Relaxed structures from a DFT study of these cases:
- MoO2Br2 adsorbed on a full inhibitor layer of acetic acid (bound by AcOH → C2H3O* + O* + ½ H2; 3.9 per nm²) on bare Mo(110)
- the reaction MoO2Br2 → MoO2Br* + Br* at a full inhibitor layer of acetic acid (bound by AcOH → C2H3O* + O* + ½ H2; 3.9 per nm²) on bare Mo(110)
- MoO2Br2 adsorbed on a full inhibitor layer of acetic acid (bound by AcOH → C2H3O* + O* + ½ H2; 3.9 per nm²), less one molecule per cell, on bare Mo(110)
- the reaction MoO2Br2 → MoO2Br* + Br* at a full inhibitor layer of acetic acid (bound by AcOH → C2H3O* + O* + ½ H2; 3.9 per nm²), less one molecule per cell, on bare Mo(110)

They can include metastable forms and reference structures, such as a clean host or a free molecule. Learned potentials proposed many of the starting structures, and made any amorphous part.

A slab (C10H15Mo88O10), relaxed in r2SCAN+rVV10 with the first 44 atoms held:
123
Lattice="12.9631 0 0 -6.1003 11.8623 0 0 0 25" pbc="T T F"
Mo 6.482 0 6
Mo 9.15 0.539 6
Mo 11.819 1.078 6
Mo 1.525 1.618 6
Mo 4.194 2.157 6
Mo 6.863 2.696 6
Mo 9.532 3.235 6
Mo -0.762 3.774 6
Mo 1.906 4.314 6
Mo 4.575 4.853 6
Mo 7.244 5.392 6
Mo -3.05 5.931 6
Mo -0.381 6.47 6
Mo 2.288 7.01 6
Mo 4.957 7.549 6
Mo 7.625 8.088 6
Mo -2.669 8.627 6
Mo 0 9.166 6
Mo 2.669 9.706 6
Mo 5.338 10.245 6
Mo -4.957 10.784 6
Mo -2.288 11.323 6
Mo 0 0 8.223
Mo 2.669 0.539 8.223
Mo 5.338 1.078 8.223
Mo 8.007 1.618 8.223
Mo 10.676 2.157 8.223
Mo 0.381 2.696 8.223
Mo 3.05 3.235 8.223
Mo 5.719 3.774 8.223
Mo 8.388 4.314 8.223
Mo -1.906 4.853 8.223
Mo 0.763 5.392 8.223
Mo 3.431 5.931 8.223
Mo 6.1 6.47 8.223
Mo 8.769 7.01 8.223
Mo -1.525 7.549 8.223
Mo 1.144 8.088 8.223
Mo 3.813 8.627 8.223
Mo 6.482 9.166 8.223
Mo -3.813 9.706 8.223
Mo -1.144 10.245 8.223
Mo 1.525 10.784 8.223
Mo 4.194 11.323 8.223
Mo 1.881 4.32 10.436
Mo 9.901 5.911 10.418
Mo 0.042 9.163 10.397
Mo 2.674 9.685 10.418
Mo 5.322 10.257 10.445
Mo 0.39 11.822 10.421
Mo 9.149 0.548 10.482
Mo 11.845 1.073 10.455
Mo 1.535 1.612 10.467
Mo 4.164 2.164 10.457
Mo 6.846 2.7 10.492
Mo 9.53 3.256 10.494
Mo -0.759 3.739 10.462
Mo 4.601 4.852 10.457
Mo 7.264 5.411 10.477
Mo -0.386 6.465 10.464
Mo 2.312 7.015 10.453
Mo 4.975 7.541 10.494
Mo 7.61 8.103 10.488
Mo -2.649 8.63 10.483
Mo -4.913 10.784 10.463
Mo -2.28 11.335 10.494
Mo 12.932 0.039 12.581
Mo 7.963 1.614 12.609
Mo 3.062 3.25 12.592
Mo 5.695 3.821 12.617
Mo 0.755 5.406 12.563
Mo -1.518 7.598 12.597
Mo 1.139 8.12 12.636
Mo 3.862 8.724 12.612
Mo 1.496 10.786 12.632
Mo 4.176 11.257 12.586
Mo 5.372 1.042 12.697
Mo 10.583 2.164 12.686
Mo 0.229 2.743 12.707
Mo 8.393 4.32 12.712
Mo -1.847 4.885 12.655
Mo 3.362 5.912 12.673
Mo 8.875 6.995 12.728
Mo 6.612 9.194 12.665
Mo -3.916 9.763 12.701
Mo -1.171 10.184 12.653
Mo 2.673 0.587 12.765
Mo 6.024 6.49 12.772
O 1.796 6.619 13.806
O 4.401 7.178 13.807
O 6.946 0.382 13.881
O 9.029 2.748 13.885
O -0.273 4.324 13.892
O 11.341 0.511 14.087
C 4.558 2.394 14.118
C -0.617 1.469 14.217
O 9.544 5.436 14.215
C -2.421 6.411 14.185
C 8.024 8.242 14.248
O 3.213 2.065 14.315
O 6.669 7.895 14.276
C -2.184 10.973 14.297
O -3.544 11.076 14.367
H 5.957 3.845 14.974
C 5.205 3.086 15.288
C -1.81 6.639 15.536
H -1.181 7.534 15.536
C -0.216 1.682 15.641
C 8.457 8.606 15.641
C -1.54 11.198 15.639
H -0.453 11.222 15.58
H 0.639 2.357 15.702
H -3.454 8.875 15.684
H -1.176 5.782 15.785
H 5.771 2.37 15.894
H 4.459 3.6 15.899
H 7.862 9.443 16.02
H 4.195 0.277 16.065
H 0.056 0.727 16.103
H -1.048 2.117 16.204
H -2.582 6.742 16.301
H 8.279 7.745 16.295
H -1.848 10.392 16.314
